Relaxed structures from a DFT study of an adlayer of OH on Mo(321)

They can include metastable forms and reference structures, such as a clean host or a free molecule. Learned potentials proposed many of the starting structures, and made any amorphous part.

A slab (HMo66O), relaxed in rev-vdW-DF2 with the first 30 atoms held:
68
Lattice="9.9571 0 0 -1.9914 11.1768 0 0 0 25" pbc="T T F"
Mo 0 0 6
Mo 7.966 1.863 6
Mo 5.974 3.726 6
Mo 3.983 5.588 6
Mo 1.991 7.451 6
Mo 0 9.314 6
Mo 2.987 0.532 6.841
Mo 0.996 2.395 6.841
Mo 8.961 4.258 6.841
Mo 6.97 6.121 6.841
Mo 4.978 7.983 6.841
Mo 2.987 9.846 6.841
Mo 5.974 1.065 7.683
Mo 3.983 2.927 7.683
Mo 1.991 4.79 7.683
Mo 0 6.653 7.683
Mo 7.966 8.516 7.683
Mo 5.974 10.379 7.683
Mo 8.961 1.597 8.525
Mo 6.97 3.46 8.525
Mo 4.978 5.322 8.525
Mo 2.987 7.185 8.525
Mo 0.996 9.048 8.525
Mo -0.996 10.911 8.525
Mo 3.983 0.266 9.366
Mo 1.991 2.129 9.366
Mo 0 3.992 9.366
Mo 7.966 5.854 9.366
Mo 5.974 7.717 9.366
Mo 3.983 9.58 9.366
Mo 6.992 0.795 10.217
Mo 5.002 2.656 10.219
Mo 3.003 4.513 10.221
Mo 1.012 6.38 10.215
Mo -0.976 8.25 10.213
Mo 6.992 10.108 10.218
Mo 0.042 1.309 11.073
Mo 8.006 3.172 11.072
Mo 6.007 5.029 11.067
Mo 4.022 6.89 11.068
Mo 2.028 8.755 11.068
Mo 0.038 10.618 11.07
Mo 3.023 1.844 11.9
Mo 1.018 3.722 11.924
Mo -0.99 5.593 11.865
Mo 7.004 7.437 11.902
Mo 5.013 9.295 11.902
Mo 3.023 11.157 11.908
Mo 7.989 0.518 12.766
Mo 5.992 2.381 12.777
Mo 3.987 4.232 12.791
Mo 1.992 6.107 12.757
Mo 0.018 7.943 12.776
Mo 7.982 9.826 12.774
Mo 0.973 1.099 13.48
Mo 8.938 2.973 13.461
Mo 6.964 4.824 13.473
Mo 4.946 6.686 13.477
Mo 2.952 8.527 13.475
Mo 0.965 10.402 13.48
Mo 3.954 1.571 14.233
Mo 7.985 7.13 14.235
Mo 5.936 9.03 14.218
Mo 3.967 10.874 14.218
Mo 1.999 3.412 14.286
Mo -0.022 5.345 14.322
O 1.179 4.542 15.861
H 1.762 5.153 16.349

A slab (H4Mo66O4), relaxed in rev-vdW-DF2 with the first 30 atoms held:
74
Lattice="9.9571 0 0 -1.9914 11.1768 0 0 0 25" pbc="T T F"
Mo 0 0 6
Mo 7.966 1.863 6
Mo 5.974 3.726 6
Mo 3.983 5.588 6
Mo 1.991 7.451 6
Mo 0 9.314 6
Mo 2.987 0.532 6.841
Mo 0.996 2.395 6.841
Mo 8.961 4.258 6.841
Mo 6.97 6.121 6.841
Mo 4.978 7.983 6.841
Mo 2.987 9.846 6.841
Mo 5.974 1.065 7.683
Mo 3.983 2.927 7.683
Mo 1.991 4.79 7.683
Mo 0 6.653 7.683
Mo 7.966 8.516 7.683
Mo 5.974 10.379 7.683
Mo 8.961 1.597 8.525
Mo 6.97 3.46 8.525
Mo 4.978 5.322 8.525
Mo 2.987 7.185 8.525
Mo 0.996 9.048 8.525
Mo -0.996 10.911 8.525
Mo 3.983 0.266 9.366
Mo 1.991 2.129 9.366
Mo 0 3.992 9.366
Mo 7.966 5.854 9.366
Mo 5.974 7.717 9.366
Mo 3.983 9.58 9.366
Mo 6.987 0.808 10.219
Mo 5 2.669 10.219
Mo 3.007 4.532 10.221
Mo 1.011 6.388 10.226
Mo -0.98 8.253 10.222
Mo 6.99 10.124 10.214
Mo 0.034 1.31 11.065
Mo 8.014 3.176 11.077
Mo 6.012 5.04 11.069
Mo 4.019 6.894 11.065
Mo 2.025 8.758 11.065
Mo 0.04 10.62 11.066
Mo 2.995 1.867 11.85
Mo 4.978 9.325 11.841
Mo 4.992 0.009 11.907
Mo 1.014 3.734 11.914
Mo -0.999 5.609 11.889
Mo 6.959 7.48 11.875
Mo 7.952 0.48 12.778
Mo 5.97 2.386 12.753
Mo 3.976 4.207 12.782
Mo 1.968 6.092 12.776
Mo -0.034 7.934 12.783
Mo 7.944 9.808 12.765
Mo 4.985 6.717 13.449
Mo 2.989 8.563 13.449
Mo 0.968 10.421 13.449
Mo 1.002 1.103 13.451
Mo 8.952 2.988 13.465
Mo 6.985 4.865 13.456
Mo 3.97 1.594 14.317
Mo 2.032 3.378 14.299
Mo 5.954 9.053 14.338
Mo 4.005 10.846 14.283
Mo 0.002 5.304 14.386
Mo 7.984 7.164 14.397
O 5.18 0.811 15.862
O 1.23 4.409 15.901
O -0.73 6.486 15.942
O 7.046 8.319 15.939
H 5.773 1.439 16.314
H 1.772 5.049 16.398
H 7.631 8.929 16.424
H 8.827 6.077 16.732

A slab (H4Mo66O4), relaxed in rev-vdW-DF2 with the first 30 atoms held:
74
Lattice="9.9571 0 0 -1.9914 11.1768 0 0 0 25" pbc="T T F"
Mo 0 0 6
Mo 7.966 1.863 6
Mo 5.974 3.726 6
Mo 3.983 5.588 6
Mo 1.991 7.451 6
Mo 0 9.314 6
Mo 2.987 0.532 6.841
Mo 0.996 2.395 6.841
Mo 8.961 4.258 6.841
Mo 6.97 6.121 6.841
Mo 4.978 7.983 6.841
Mo 2.987 9.846 6.841
Mo 5.974 1.065 7.683
Mo 3.983 2.927 7.683
Mo 1.991 4.79 7.683
Mo 0 6.653 7.683
Mo 7.966 8.516 7.683
Mo 5.974 10.379 7.683
Mo 8.961 1.597 8.525
Mo 6.97 3.46 8.525
Mo 4.978 5.322 8.525
Mo 2.987 7.185 8.525
Mo 0.996 9.048 8.525
Mo -0.996 10.911 8.525
Mo 3.983 0.266 9.366
Mo 1.991 2.129 9.366
Mo 0 3.992 9.366
Mo 7.966 5.854 9.366
Mo 5.974 7.717 9.366
Mo 3.983 9.58 9.366
Mo 6.989 0.808 10.222
Mo 4.994 2.661 10.228
Mo 3.002 4.527 10.22
Mo 1.015 6.397 10.214
Mo -0.978 8.259 10.218
Mo 6.991 10.12 10.218
Mo 0.037 1.315 11.071
Mo 8.001 3.169 11.065
Mo 6.007 5.032 11.066
Mo 4.022 6.893 11.066
Mo 2.025 8.761 11.064
Mo 0.046 10.628 11.073
Mo -0.997 5.6 11.838
Mo 4.985 9.318 11.849
Mo 4.996 0.005 11.913
Mo 2.984 1.885 11.89
Mo 0.984 3.755 11.878
Mo 6.982 7.46 11.908
Mo 7.96 0.479 12.778
Mo 5.948 2.365 12.776
Mo 3.946 4.211 12.792
Mo 1.972 6.083 12.761
Mo -0.016 7.931 12.778
Mo 7.961 9.84 12.751
Mo 6.97 4.838 13.45
Mo 1.014 1.136 13.455
Mo 8.966 2.995 13.451
Mo 4.949 6.694 13.451
Mo 2.99 8.552 13.455
Mo 0.986 10.436 13.461
Mo -0.022 5.326 14.334
Mo 7.985 7.123 14.281
Mo 5.951 9.044 14.319
Mo 4.019 10.818 14.303
Mo 3.988 1.574 14.384
Mo 2.017 3.441 14.404
O 5.284 0.759 15.882
O 1.132 4.679 15.919
O 7.17 8.266 15.86
O 3.132 2.61 15.973
H 7.758 8.9 16.311
H 1.695 5.346 16.353
H 3.704 3.181 16.517
H 4.866 0.364 16.667

A slab (H4Mo66O4), relaxed in rev-vdW-DF2 with the first 30 atoms held:
74
Lattice="9.9571 0 0 -1.9914 11.1768 0 0 0 25" pbc="T T F"
Mo 0 0 6
Mo 7.966 1.863 6
Mo 5.974 3.726 6
Mo 3.983 5.588 6
Mo 1.991 7.451 6
Mo 0 9.314 6
Mo 2.987 0.532 6.841
Mo 0.996 2.395 6.841
Mo 8.961 4.258 6.841
Mo 6.97 6.121 6.841
Mo 4.978 7.983 6.841
Mo 2.987 9.846 6.841
Mo 5.974 1.065 7.683
Mo 3.983 2.927 7.683
Mo 1.991 4.79 7.683
Mo 0 6.653 7.683
Mo 7.966 8.516 7.683
Mo 5.974 10.379 7.683
Mo 8.961 1.597 8.525
Mo 6.97 3.46 8.525
Mo 4.978 5.322 8.525
Mo 2.987 7.185 8.525
Mo 0.996 9.048 8.525
Mo -0.996 10.911 8.525
Mo 3.983 0.266 9.366
Mo 1.991 2.129 9.366
Mo 0 3.992 9.366
Mo 7.966 5.854 9.366
Mo 5.974 7.717 9.366
Mo 3.983 9.58 9.366
Mo 6.992 0.806 10.218
Mo 4.998 2.669 10.221
Mo 3.003 4.525 10.226
Mo 1.011 6.392 10.222
Mo -0.975 8.261 10.215
Mo 6.988 10.123 10.218
Mo 0.049 1.316 11.076
Mo 8.005 3.176 11.07
Mo 6.009 5.031 11.063
Mo 4.016 6.895 11.065
Mo 2.032 8.757 11.067
Mo 0.034 10.625 11.066
Mo 4.986 0.003 11.849
Mo 6.971 7.463 11.84
Mo 3.005 1.871 11.915
Mo 0.994 3.751 11.891
Mo 8.949 5.617 11.875
Mo 4.993 9.323 11.907
Mo 7.961 0.524 12.752
Mo 5.968 2.344 12.781
Mo 3.958 4.232 12.777
Mo 1.961 6.07 12.787
Mo -0.022 7.939 12.767
Mo 7.952 9.8 12.776
Mo 6.968 4.852 13.443
Mo 0.99 1.132 13.465
Mo 8.972 3.003 13.457
Mo 4.986 6.7 13.451
Mo 2.963 8.558 13.45
Mo 1.003 10.414 13.451
Mo 4.032 1.517 14.295
Mo 7.952 7.2 14.336
Mo 6 8.984 14.284
Mo 3.971 10.904 14.317
Mo 1.997 3.447 14.393
Mo 0.009 5.3 14.398
O 3.296 2.601 15.885
O -0.891 6.498 15.929
O 5.187 10.126 15.863
O 1.13 4.504 15.973
H 3.894 3.217 16.345
H 5.78 10.754 16.315
H 1.636 5.146 16.503
H 8.677 6.041 16.695

A slab (H4Mo66O4), relaxed in rev-vdW-DF2 with the first 30 atoms held:
74
Lattice="9.9571 0 0 -1.9914 11.1768 0 0 0 25" pbc="T T F"
Mo 0 0 6
Mo 7.966 1.863 6
Mo 5.974 3.726 6
Mo 3.983 5.588 6
Mo 1.991 7.451 6
Mo 0 9.314 6
Mo 2.987 0.532 6.841
Mo 0.996 2.395 6.841
Mo 8.961 4.258 6.841
Mo 6.97 6.121 6.841
Mo 4.978 7.983 6.841
Mo 2.987 9.846 6.841
Mo 5.974 1.065 7.683
Mo 3.983 2.927 7.683
Mo 1.991 4.79 7.683
Mo 0 6.653 7.683
Mo 7.966 8.516 7.683
Mo 5.974 10.379 7.683
Mo 8.961 1.597 8.525
Mo 6.97 3.46 8.525
Mo 4.978 5.322 8.525
Mo 2.987 7.185 8.525
Mo 0.996 9.048 8.525
Mo -0.996 10.911 8.525
Mo 3.983 0.266 9.366
Mo 1.991 2.129 9.366
Mo 0 3.992 9.366
Mo 7.966 5.854 9.366
Mo 5.974 7.717 9.366
Mo 3.983 9.58 9.366
Mo 6.986 0.808 10.221
Mo 4.994 2.663 10.223
Mo 3.008 4.533 10.215
Mo 1.012 6.397 10.221
Mo -0.981 8.251 10.223
Mo 6.991 10.122 10.215
Mo 0.032 1.308 11.062
Mo 8.002 3.171 11.067
Mo 6.018 5.038 11.071
Mo 4.015 6.896 11.062
Mo 2.027 8.759 11.067
Mo 0.043 10.627 11.071
Mo 0.997 3.736 11.84
Mo 4.98 9.325 11.84
Mo 4.995 0.006 11.912
Mo 2.981 1.887 11.886
Mo -0.979 5.595 11.912
Mo 6.964 7.476 11.886
Mo 7.956 0.476 12.775
Mo 5.949 2.37 12.774
Mo 3.968 4.22 12.768
Mo 1.981 6.064 12.775
Mo -0.025 7.958 12.774
Mo 7.951 9.808 12.768
Mo 1.006 1.121 13.446
Mo 4.988 6.709 13.446
Mo 8.964 2.979 13.459
Mo 6.952 4.847 13.454
Mo 2.989 8.567 13.459
Mo 0.978 10.435 13.454
Mo 1.993 3.445 14.339
Mo 0.012 5.244 14.292
Mo 5.976 9.033 14.339
Mo 3.995 10.832 14.292
Mo 3.981 1.595 14.378
Mo 7.964 7.183 14.378
O 5.249 0.774 15.876
O -0.725 6.362 15.877
O 3.09 2.721 15.955
O 7.073 8.309 15.955
H 3.686 3.345 16.409
H 7.669 8.933 16.409
H 4.822 0.372 16.654
H 8.805 5.96 16.654

A slab (H6Mo66O6), relaxed in rev-vdW-DF2 with the first 30 atoms held:
78
Lattice="9.9571 0 0 -1.9914 11.1768 0 0 0 25" pbc="T T F"
Mo 0 0 6
Mo 7.966 1.863 6
Mo 5.974 3.726 6
Mo 3.983 5.588 6
Mo 1.991 7.451 6
Mo 0 9.314 6
Mo 2.987 0.532 6.841
Mo 0.996 2.395 6.841
Mo 8.961 4.258 6.841
Mo 6.97 6.121 6.841
Mo 4.978 7.983 6.841
Mo 2.987 9.846 6.841
Mo 5.974 1.065 7.683
Mo 3.983 2.927 7.683
Mo 1.991 4.79 7.683
Mo 0 6.653 7.683
Mo 7.966 8.516 7.683
Mo 5.974 10.379 7.683
Mo 8.961 1.597 8.525
Mo 6.97 3.46 8.525
Mo 4.978 5.322 8.525
Mo 2.987 7.185 8.525
Mo 0.996 9.048 8.525
Mo -0.996 10.911 8.525
Mo 3.983 0.266 9.366
Mo 1.991 2.129 9.366
Mo 0 3.992 9.366
Mo 7.966 5.854 9.366
Mo 5.974 7.717 9.366
Mo 3.983 9.58 9.366
Mo 6.99 0.811 10.221
Mo 4.999 2.674 10.223
Mo 3.007 4.537 10.222
Mo 1.016 6.399 10.221
Mo -0.976 8.262 10.223
Mo 6.99 10.125 10.222
Mo 0.039 1.311 11.068
Mo 8.004 3.173 11.068
Mo 6.011 5.037 11.066
Mo 4.022 6.9 11.068
Mo 2.03 8.762 11.068
Mo 0.037 10.626 11.066
Mo 4.971 0.023 11.863
Mo 2.98 1.889 11.866
Mo 0.989 3.75 11.867
Mo 8.954 5.611 11.863
Mo 6.962 7.477 11.865
Mo 4.971 9.338 11.868
Mo 7.936 0.482 12.774
Mo 5.944 2.347 12.768
Mo 3.949 4.211 12.778
Mo 1.962 6.07 12.774
Mo -0.03 7.935 12.768
Mo 7.933 9.799 12.778
Mo 1.016 1.132 13.448
Mo 8.977 2.993 13.447
Mo 6.989 4.86 13.446
Mo 4.999 6.721 13.448
Mo 3.003 8.581 13.447
Mo 1.015 10.448 13.446
Mo 4.003 1.568 14.382
Mo 2.006 3.427 14.397
Mo 0.019 5.297 14.381
Mo 7.986 7.156 14.382
Mo 5.989 9.015 14.397
Mo 4.002 10.885 14.382
O 5.274 0.925 15.913
O -0.699 6.514 15.913
O 3.137 2.609 15.955
O 1.126 4.498 15.955
O 7.122 8.2 15.955
O 5.107 10.085 15.955
H 3.722 3.192 16.473
H 1.631 5.164 16.458
H 7.709 8.783 16.47
H 5.611 10.749 16.461
H 4.863 0.508 16.692
H 8.847 6.098 16.692

A slab (H6Mo66O6), relaxed in rev-vdW-DF2 with the first 30 atoms held:
78
Lattice="9.9571 0 0 -1.9914 11.1768 0 0 0 25" pbc="T T F"
Mo 0 0 6
Mo 7.966 1.863 6
Mo 5.974 3.726 6
Mo 3.983 5.588 6
Mo 1.991 7.451 6
Mo 0 9.314 6
Mo 2.987 0.532 6.841
Mo 0.996 2.395 6.841
Mo 8.961 4.258 6.841
Mo 6.97 6.121 6.841
Mo 4.978 7.983 6.841
Mo 2.987 9.846 6.841
Mo 5.974 1.065 7.683
Mo 3.983 2.927 7.683
Mo 1.991 4.79 7.683
Mo 0 6.653 7.683
Mo 7.966 8.516 7.683
Mo 5.974 10.379 7.683
Mo 8.961 1.597 8.525
Mo 6.97 3.46 8.525
Mo 4.978 5.322 8.525
Mo 2.987 7.185 8.525
Mo 0.996 9.048 8.525
Mo -0.996 10.911 8.525
Mo 3.983 0.266 9.366
Mo 1.991 2.129 9.366
Mo 0 3.992 9.366
Mo 7.966 5.854 9.366
Mo 5.974 7.717 9.366
Mo 3.983 9.58 9.366
Mo 6.991 0.81 10.223
Mo 5 2.674 10.22
Mo 3.008 4.536 10.224
Mo 1.016 6.399 10.221
Mo -0.975 8.261 10.224
Mo 6.991 10.125 10.22
Mo 0.039 1.31 11.065
Mo 8.005 3.174 11.068
Mo 6.013 5.036 11.065
Mo 4.021 6.9 11.068
Mo 2.03 8.761 11.065
Mo 0.039 10.626 11.068
Mo 4.973 0.025 11.865
Mo 2.981 1.886 11.868
Mo 0.99 3.751 11.866
Mo 8.955 5.612 11.868
Mo 6.964 7.476 11.865
Mo 4.972 9.338 11.867
Mo 7.94 0.484 12.769
Mo 5.944 2.342 12.78
Mo 3.957 4.21 12.768
Mo 1.962 6.068 12.78
Mo -0.027 7.936 12.769
Mo 7.936 9.794 12.78
Mo 1.015 1.136 13.447
Mo 8.979 2.988 13.443
Mo 6.988 4.861 13.446
Mo 4.997 6.714 13.443
Mo 3.005 8.587 13.447
Mo 1.014 10.439 13.443
Mo 4.006 1.573 14.383
Mo 1.999 3.426 14.387
Mo 0.022 5.3 14.383
Mo 7.973 7.152 14.387
Mo 5.997 9.024 14.383
Mo 3.991 10.877 14.387
O 3.287 2.794 15.911
O -0.696 6.521 15.912
O 5.279 10.244 15.912
O 5.042 0.678 15.973
O 1.058 4.406 15.973
O 7.031 8.128 15.973
H 5.586 1.294 16.499
H 1.602 5.022 16.499
H 7.575 8.744 16.5
H 2.885 2.377 16.695
H 8.857 6.106 16.695
H 4.875 9.827 16.695

A slab (H6Mo66O6), relaxed in rev-vdW-DF2 with the first 30 atoms held:
78
Lattice="9.9571 0 0 -1.9914 11.1768 0 0 0 25" pbc="T T F"
Mo 0 0 6
Mo 7.966 1.863 6
Mo 5.974 3.726 6
Mo 3.983 5.588 6
Mo 1.991 7.451 6
Mo 0 9.314 6
Mo 2.987 0.532 6.841
Mo 0.996 2.395 6.841
Mo 8.961 4.258 6.841
Mo 6.97 6.121 6.841
Mo 4.978 7.983 6.841
Mo 2.987 9.846 6.841
Mo 5.974 1.065 7.683
Mo 3.983 2.927 7.683
Mo 1.991 4.79 7.683
Mo 0 6.653 7.683
Mo 7.966 8.516 7.683
Mo 5.974 10.379 7.683
Mo 8.961 1.597 8.525
Mo 6.97 3.46 8.525
Mo 4.978 5.322 8.525
Mo 2.987 7.185 8.525
Mo 0.996 9.048 8.525
Mo -0.996 10.911 8.525
Mo 3.983 0.266 9.366
Mo 1.991 2.129 9.366
Mo 0 3.992 9.366
Mo 7.966 5.854 9.366
Mo 5.974 7.717 9.366
Mo 3.983 9.58 9.366
Mo 6.992 0.806 10.217
Mo 4.993 2.667 10.221
Mo 3.003 4.533 10.215
Mo 1.006 6.4 10.213
Mo -0.977 8.262 10.206
Mo 6.991 10.128 10.226
Mo 0.043 1.312 11.068
Mo 8.001 3.169 11.066
Mo 6.006 5.031 11.059
Mo 4.017 6.903 11.065
Mo 2.035 8.764 11.091
Mo 0.042 10.623 11.08
Mo 6.98 7.459 11.832
Mo 4.982 -0.001 11.897
Mo 2.983 1.897 11.86
Mo 0.982 3.74 11.869
Mo 8.952 5.616 11.866
Mo 5.007 9.318 11.895
Mo 7.948 0.513 12.782
Mo 5.954 2.34 12.758
Mo 3.955 4.199 12.785
Mo 1.968 6.013 12.752
Mo -0.016 7.935 12.764
Mo 7.947 9.805 12.766
Mo 8.966 3.004 13.447
Mo 6.974 4.841 13.445
Mo 1.02 1.135 13.461
Mo 4.962 6.701 13.452
Mo 2.97 8.485 13.495
Mo 1.008 10.53 13.512
Mo 7.908 7.156 14.32
Mo 5.995 8.967 14.281
Mo 4.02 1.558 14.395
Mo 1.994 3.433 14.402
Mo 0.019 5.341 14.366
Mo 4.041 10.895 14.365
O 1.085 8.712 14.593
H 0.69 8.338 15.409
O 5.351 0.944 15.905
O -0.662 6.764 15.855
O 5.223 9.982 15.913
O 3.128 2.603 15.961
O 1.108 4.543 15.956
H 1.669 5.184 16.431
H 5.803 10.63 16.355
H 3.715 3.192 16.47
H 4.986 0.538 16.713
H -0.956 6.4 16.71

A slab (H6Mo66O6), relaxed in rev-vdW-DF2 with the first 30 atoms held:
78
Lattice="9.9571 0 0 -1.9914 11.1768 0 0 0 25" pbc="T T F"
Mo 0 0 6
Mo 7.966 1.863 6
Mo 5.974 3.726 6
Mo 3.983 5.588 6
Mo 1.991 7.451 6
Mo 0 9.314 6
Mo 2.987 0.532 6.841
Mo 0.996 2.395 6.841
Mo 8.961 4.258 6.841
Mo 6.97 6.121 6.841
Mo 4.978 7.983 6.841
Mo 2.987 9.846 6.841
Mo 5.974 1.065 7.683
Mo 3.983 2.927 7.683
Mo 1.991 4.79 7.683
Mo 0 6.653 7.683
Mo 7.966 8.516 7.683
Mo 5.974 10.379 7.683
Mo 8.961 1.597 8.525
Mo 6.97 3.46 8.525
Mo 4.978 5.322 8.525
Mo 2.987 7.185 8.525
Mo 0.996 9.048 8.525
Mo -0.996 10.911 8.525
Mo 3.983 0.266 9.366
Mo 1.991 2.129 9.366
Mo 0 3.992 9.366
Mo 7.966 5.854 9.366
Mo 5.974 7.717 9.366
Mo 3.983 9.58 9.366
Mo 6.992 0.81 10.218
Mo 4.997 2.674 10.222
Mo 3.007 4.536 10.223
Mo 1.016 6.399 10.223
Mo -0.975 8.263 10.221
Mo 6.99 10.124 10.224
Mo 0.039 1.311 11.07
Mo 8.004 3.174 11.063
Mo 6.012 5.04 11.067
Mo 4.02 6.898 11.065
Mo 2.029 8.763 11.071
Mo 0.039 10.624 11.067
Mo 4.972 0.023 11.868
Mo 2.982 1.886 11.868
Mo 0.99 3.749 11.867
Mo 8.955 5.614 11.865
Mo 6.962 7.474 11.867
Mo 4.97 9.338 11.867
Mo 7.929 0.485 12.778
Mo 5.951 2.357 12.754
Mo 3.951 4.207 12.778
Mo 1.963 6.074 12.769
Mo -0.034 7.931 12.778
Mo 7.938 9.798 12.768
Mo 1.005 1.126 13.445
Mo 8.976 2.999 13.447
Mo 6.988 4.851 13.445
Mo 4.996 6.721 13.447
Mo 3.004 8.571 13.441
Mo 1.022 10.454 13.455
Mo 3.991 1.556 14.386
Mo 2.004 3.435 14.383
Mo 0.007 5.29 14.388
Mo 7.982 7.159 14.385
Mo 5.98 9.008 14.386
Mo 4.017 10.914 14.376
O 5.39 1.054 15.89
O 1.287 4.65 15.915
O 7.256 8.371 15.917
O 5.032 9.991 15.948
H 6.039 1.779 15.995
O 3.032 2.526 15.951
O -0.926 6.278 15.973
H -0.381 6.898 16.493
H 3.527 3.087 16.575
H 5.53 10.546 16.575
H 0.874 4.234 16.694
H 6.854 7.943 16.695

A slab (H8Mo66O8), relaxed in rev-vdW-DF2 with the first 30 atoms held:
82
Lattice="9.9571 0 0 -1.9914 11.1768 0 0 0 25" pbc="T T F"
Mo 0 0 6
Mo 7.966 1.863 6
Mo 5.974 3.726 6
Mo 3.983 5.588 6
Mo 1.991 7.451 6
Mo 0 9.314 6
Mo 2.987 0.532 6.841
Mo 0.996 2.395 6.841
Mo 8.961 4.258 6.841
Mo 6.97 6.121 6.841
Mo 4.978 7.983 6.841
Mo 2.987 9.846 6.841
Mo 5.974 1.065 7.683
Mo 3.983 2.927 7.683
Mo 1.991 4.79 7.683
Mo 0 6.653 7.683
Mo 7.966 8.516 7.683
Mo 5.974 10.379 7.683
Mo 8.961 1.597 8.525
Mo 6.97 3.46 8.525
Mo 4.978 5.322 8.525
Mo 2.987 7.185 8.525
Mo 0.996 9.048 8.525
Mo -0.996 10.911 8.525
Mo 3.983 0.266 9.366
Mo 1.991 2.129 9.366
Mo 0 3.992 9.366
Mo 7.966 5.854 9.366
Mo 5.974 7.717 9.366
Mo 3.983 9.58 9.366
Mo 6.986 0.81 10.226
Mo 4.997 2.677 10.209
Mo 3.002 4.535 10.207
Mo 1.012 6.398 10.226
Mo -0.977 8.266 10.209
Mo 6.985 10.123 10.207
Mo 0.04 1.306 11.078
Mo 8.007 3.178 11.068
Mo 6.01 5.034 11.081
Mo 4.023 6.894 11.078
Mo 2.033 8.767 11.068
Mo 0.036 10.622 11.082
Mo 4.978 0.008 11.852
Mo 2.986 1.865 11.879
Mo 1.004 3.754 11.86
Mo -0.996 5.597 11.852
Mo 6.969 7.454 11.879
Mo 4.987 9.342 11.86
Mo 3.955 4.196 12.747
Mo 7.938 9.785 12.747
Mo 7.936 0.483 12.763
Mo 5.96 2.285 12.764
Mo 1.962 6.071 12.763
Mo -0.015 7.873 12.764
Mo 1.015 1.208 13.518
Mo 8.953 2.988 13.462
Mo 6.969 4.782 13.486
Mo 4.997 6.797 13.518
Mo 2.979 8.576 13.461
Mo 0.995 10.371 13.486
Mo 4.045 1.611 14.349
Mo 8.027 7.2 14.349
Mo 1.976 3.412 14.378
Mo -0.041 5.256 14.394
Mo 5.959 9 14.378
Mo 3.942 10.845 14.394
O 5.096 4.967 14.566
O -0.877 10.556 14.566
H 4.702 4.49 15.336
H -1.272 10.078 15.336
O 3.549 3.096 15.804
O 7.532 8.685 15.804
O 5.054 0.748 15.97
O 1.107 4.437 15.965
O -0.922 6.335 15.97
O 5.09 10.025 15.965
H 5.64 1.371 16.439
H -0.336 6.958 16.44
H 1.681 5.053 16.457
H 5.663 10.64 16.458
H 3.274 2.781 16.685
H 7.257 8.37 16.685

A slab (H8Mo66O8), relaxed in rev-vdW-DF2 with the first 30 atoms held:
82
Lattice="9.9571 0 0 -1.9914 11.1768 0 0 0 25" pbc="T T F"
Mo 0 0 6
Mo 7.966 1.863 6
Mo 5.974 3.726 6
Mo 3.983 5.588 6
Mo 1.991 7.451 6
Mo 0 9.314 6
Mo 2.987 0.532 6.841
Mo 0.996 2.395 6.841
Mo 8.961 4.258 6.841
Mo 6.97 6.121 6.841
Mo 4.978 7.983 6.841
Mo 2.987 9.846 6.841
Mo 5.974 1.065 7.683
Mo 3.983 2.927 7.683
Mo 1.991 4.79 7.683
Mo 0 6.653 7.683
Mo 7.966 8.516 7.683
Mo 5.974 10.379 7.683
Mo 8.961 1.597 8.525
Mo 6.97 3.46 8.525
Mo 4.978 5.322 8.525
Mo 2.987 7.185 8.525
Mo 0.996 9.048 8.525
Mo -0.996 10.911 8.525
Mo 3.983 0.266 9.366
Mo 1.991 2.129 9.366
Mo 0 3.992 9.366
Mo 7.966 5.854 9.366
Mo 5.974 7.717 9.366
Mo 3.983 9.58 9.366
Mo 6.99 0.811 10.209
Mo 4.993 2.67 10.224
Mo 3.009 4.541 10.208
Mo 1.007 6.399 10.211
Mo -0.979 8.259 10.206
Mo 6.982 10.128 10.224
Mo 0.041 1.31 11.085
Mo 8.002 3.16 11.082
Mo 6.015 5.033 11.06
Mo 4.019 6.907 11.07
Mo 2.03 8.765 11.085
Mo 0.039 10.629 11.087
Mo 3 1.892 11.842
Mo 4.986 0 11.884
Mo 0.987 3.718 11.876
Mo -0.994 5.619 11.851
Mo 6.971 7.455 11.861
Mo 4.99 9.332 11.851
Mo 1.979 6.002 12.738
Mo 7.935 9.737 12.745
Mo 7.934 0.477 12.779
Mo 5.936 2.349 12.761
Mo 3.969 4.212 12.765
Mo -0.023 7.918 12.766
Mo 4.967 6.714 13.448
Mo 1.02 1.072 13.511
Mo 8.956 3.07 13.506
Mo 6.994 4.848 13.458
Mo 3.009 8.523 13.509
Mo 0.967 10.513 13.505
Mo 4.001 1.575 14.374
Mo 2.028 3.429 14.379
Mo 0.038 5.311 14.367
Mo 7.931 7.123 14.384
Mo 5.996 9.029 14.358
Mo 3.989 10.856 14.374
O 9.08 1.25 14.582
O 1.105 8.687 14.581
H 8.7 0.807 15.374
H 0.735 8.261 15.384
O 5.509 10.482 15.836
O 5.054 0.658 15.95
O 3.395 2.884 15.905
O 1.098 4.445 15.947
O -0.532 6.725 15.852
H 4.058 3.6 15.988
O 7.009 8.124 15.978
H 1.634 5.008 16.535
H 7.582 8.734 16.479
H 5.529 1.247 16.564
H -0.857 6.381 16.705
H 5.194 10.151 16.698
